Relaxed structures: Ba2FePbO6

Hydrostatic pressure was applied to Ba2FePbO6. The atoms and the lattice relaxed at each pressure.

Ba2FePbO6 (Fm-3m), spin-polarized, not the ground state, relaxed in r2SCAN (our DFT code):
{"group": "Fm-3m", "cell": {"a": 8.215}, "sites": [["Ba", "8c", 0.25, 0.25, 0.25], ["Fe", "4b", 0, 0, 0.5], ["O", "24e", 0, 0, 0.2649], ["Pb", "4a", 0, 0, 0]]}

Ba2FePbO6 (Fm-3m), spin-polarized, not the ground state, relaxed in PBEsol+U (VASP):
{"group": "Fm-3m", "cell": {"a": 8.203}, "sites": [["Ba", "8c", 0.25, 0.25, 0.25], ["Fe", "4b", 0, 0, 0.5], ["O", "24e", 0, 0, 0.2642], ["Pb", "4a", 0, 0, 0]]}

Ba2FePbO6 (Fm-3m), spin-polarized, not the ground state, relaxed in TM (VASP):
{"group": "Fm-3m", "cell": {"a": 8.236}, "sites": [["Ba", "8c", 0.25, 0.25, 0.25], ["Fe", "4b", 0, 0, 0.5], ["O", "24e", 0, 0, 0.2682], ["Pb", "4a", 0, 0, 0]]}

Ba2FePbO6 (Fm-3m), at 3 GPa, spin-polarized, not the ground state, relaxed in r2SCAN (our DFT code):
{"group": "Fm-3m", "cell": {"a": 8.159}, "sites": [["Ba", "8c", 0.25, 0.25, 0.25], ["Fe", "4b", 0, 0, 0.5], ["O", "24e", 0, 0, 0.2644], ["Pb", "4a", 0, 0, 0]]}

Ba2FePbO6 (Fm-3m), at 3 GPa, spin-polarized, not the ground state, relaxed in PBEsol (Quantum ESPRESSO):
{"group": "Fm-3m", "cell": {"a": 8.134}, "sites": [["Ba", "8c", 0.25, 0.25, 0.25], ["Fe", "4b", 0, 0, 0.5], ["O", "24e", 0, 0, 0.2681], ["Pb", "4a", 0, 0, 0]]}

Ba2FePbO6 (Fm-3m), at 3 GPa, spin-polarized, not the ground state, relaxed in PBEsol+U (VASP):
{"group": "Fm-3m", "cell": {"a": 8.148}, "sites": [["Ba", "8c", 0.25, 0.25, 0.25], ["Fe", "4b", 0, 0, 0.5], ["O", "24e", 0, 0, 0.2643], ["Pb", "4a", 0, 0, 0]]}

Ba2FePbO6 (Fm-3m), at 3 GPa, spin-polarized, not the ground state, relaxed in TM (VASP):
{"group": "Fm-3m", "cell": {"a": 8.178}, "sites": [["Ba", "8c", 0.25, 0.25, 0.25], ["Fe", "4b", 0, 0, 0.5], ["O", "24e", 0, 0, 0.2678], ["Pb", "4a", 0, 0, 0]]}

Ba2FePbO6 (Fm-3m), at 6 GPa, spin-polarized, not the ground state, relaxed in r2SCAN (our DFT code):
{"group": "Fm-3m", "cell": {"a": 8.109}, "sites": [["Ba", "8c", 0.25, 0.25, 0.25], ["Fe", "4b", 0, 0, 0.5], ["O", "24e", 0, 0, 0.2642], ["Pb", "4a", 0, 0, 0]]}

Ba2FePbO6 (Fm-3m), at 6 GPa, spin-polarized, not the ground state, relaxed in PBEsol (Quantum ESPRESSO):
{"group": "Fm-3m", "cell": {"a": 8.081}, "sites": [["Ba", "8c", 0.25, 0.25, 0.25], ["Fe", "4b", 0, 0, 0.5], ["O", "24e", 0, 0, 0.2678], ["Pb", "4a", 0, 0, 0]]}

Ba2FePbO6 (Fm-3m), at 6 GPa, spin-polarized, not the ground state, relaxed in PBEsol+U (VASP):
{"group": "Fm-3m", "cell": {"a": 8.097}, "sites": [["Ba", "8c", 0.25, 0.25, 0.25], ["Fe", "4b", 0, 0, 0.5], ["O", "24e", 0, 0, 0.2645], ["Pb", "4a", 0, 0, 0]]}

Ba2FePbO6 (Fm-3m), at 6 GPa, spin-polarized, not the ground state, relaxed in TM (VASP):
{"group": "Fm-3m", "cell": {"a": 8.126}, "sites": [["Ba", "8c", 0.25, 0.25, 0.25], ["Fe", "4b", 0, 0, 0.5], ["O", "24e", 0, 0, 0.2674], ["Pb", "4a", 0, 0, 0]]}

Ba2FePbO6 (Fm-3m), at 9 GPa, spin-polarized, not the ground state, relaxed in r2SCAN (our DFT code):
{"group": "Fm-3m", "cell": {"a": 8.063}, "sites": [["Ba", "8c", 0.25, 0.25, 0.25], ["Fe", "4b", 0, 0, 0.5], ["O", "24e", 0, 0, 0.2642], ["Pb", "4a", 0, 0, 0]]}

Ba2FePbO6 (Fm-3m), at 9 GPa, spin-polarized, not the ground state, relaxed in PBEsol (Quantum ESPRESSO):
{"group": "Fm-3m", "cell": {"a": 8.032}, "sites": [["Ba", "8c", 0.25, 0.25, 0.25], ["Fe", "4b", 0, 0, 0.5], ["O", "24e", 0, 0, 0.2674], ["Pb", "4a", 0, 0, 0]]}

Ba2FePbO6 (Fm-3m), at 9 GPa, spin-polarized, not the ground state, relaxed in PBEsol+U (VASP):
{"group": "Fm-3m", "cell": {"a": 8.05}, "sites": [["Ba", "8c", 0.25, 0.25, 0.25], ["Fe", "4b", 0, 0, 0.5], ["O", "24e", 0, 0, 0.2646], ["Pb", "4a", 0, 0, 0]]}

Ba2FePbO6 (Fm-3m), at 9 GPa, spin-polarized, not the ground state, relaxed in TM (VASP):
{"group": "Fm-3m", "cell": {"a": 8.078}, "sites": [["Ba", "8c", 0.25, 0.25, 0.25], ["Fe", "4b", 0, 0, 0.5], ["O", "24e", 0, 0, 0.2672], ["Pb", "4a", 0, 0, 0]]}

Ba2FePbO6 (Fm-3m), at 12 GPa, spin-polarized, not the ground state, relaxed in r2SCAN (our DFT code):
{"group": "Fm-3m", "cell": {"a": 8.02}, "sites": [["Ba", "8c", 0.25, 0.25, 0.25], ["Fe", "4b", 0, 0, 0.5], ["O", "24e", 0, 0, 0.2641], ["Pb", "4a", 0, 0, 0]]}

Ba2FePbO6 (Fm-3m), at 12 GPa, spin-polarized, not the ground state, relaxed in PBEsol (Quantum ESPRESSO):
{"group": "Fm-3m", "cell": {"a": 7.987}, "sites": [["Ba", "8c", 0.25, 0.25, 0.25], ["Fe", "4b", 0, 0, 0.5], ["O", "24e", 0, 0, 0.2671], ["Pb", "4a", 0, 0, 0]]}

Ba2FePbO6 (Fm-3m), at 12 GPa, spin-polarized, not the ground state, relaxed in PBEsol+U (VASP):
{"group": "Fm-3m", "cell": {"a": 8.007}, "sites": [["Ba", "8c", 0.25, 0.25, 0.25], ["Fe", "4b", 0, 0, 0.5], ["O", "24e", 0, 0, 0.2647], ["Pb", "4a", 0, 0, 0]]}

Ba2FePbO6 (Fm-3m), at 12 GPa, spin-polarized, not the ground state, relaxed in TM (VASP):
{"group": "Fm-3m", "cell": {"a": 8.034}, "sites": [["Ba", "8c", 0.25, 0.25, 0.25], ["Fe", "4b", 0, 0, 0.5], ["O", "24e", 0, 0, 0.267], ["Pb", "4a", 0, 0, 0]]}
